Relaxed crystal structures

K4ThO4 (C2/m), relaxed in r2SCAN+rVV10:
{"group": "C2/m", "cell": {"a": 12.741, "b": 3.739, "c": 8.866, "beta": 119.77}, "sites": [["K", "4i", 0.209, 0, 0.8226], ["K", "4i", 0.3739, 0, 0.5905], ["Th", "2a", 0, 0, 0], ["O", "4i", 0.1786, 0, 0.2578], ["O", "4i", 0.4311, 0, 0.0991]]}

K4ThO4 (P-421c), relaxed in r2SCAN+rVV10:
{"group": "P-42_1c", "cell": {"a": 7.433, "c": 6.584}, "sites": [["Th", "2a", 0, 0, 0], ["K", "8e", 0.4365, 0.197, 0.9582], ["O", "8e", 0.0932, 0.2278, 0.1844]]}

In2MoO6 (P42/mnm), relaxed in r2SCAN+rVV10:
{"group": "P4_2/mnm", "cell": {"a": 4.801, "c": 9.537}, "sites": [["In", "4e", 0, 0, 0.3352], ["Mo", "2a", 0, 0, 0], ["O", "4f", 0.283, 0.283, 0], ["O", "8j", 0.3114, 0.3114, 0.3503]]}

In2MoO6 (P321), relaxed in r2SCAN+rVV10:
{"group": "P321", "cell": {"a": 8.862, "c": 4.804}, "sites": [["In", "3e", 0.3745, 0, 0], ["In", "3f", 0.711, 0, 0.5], ["Mo", "1a", 0, 0, 0], ["Mo", "2d", "1/3", "2/3", 0.501], ["O", "6g", 0.1253, 0.9208, 0.7768], ["O", "6g", 0.4623, 0.8706, 0.7274], ["O", "6g", 0.5387, 0.7624, 0.2748]]}
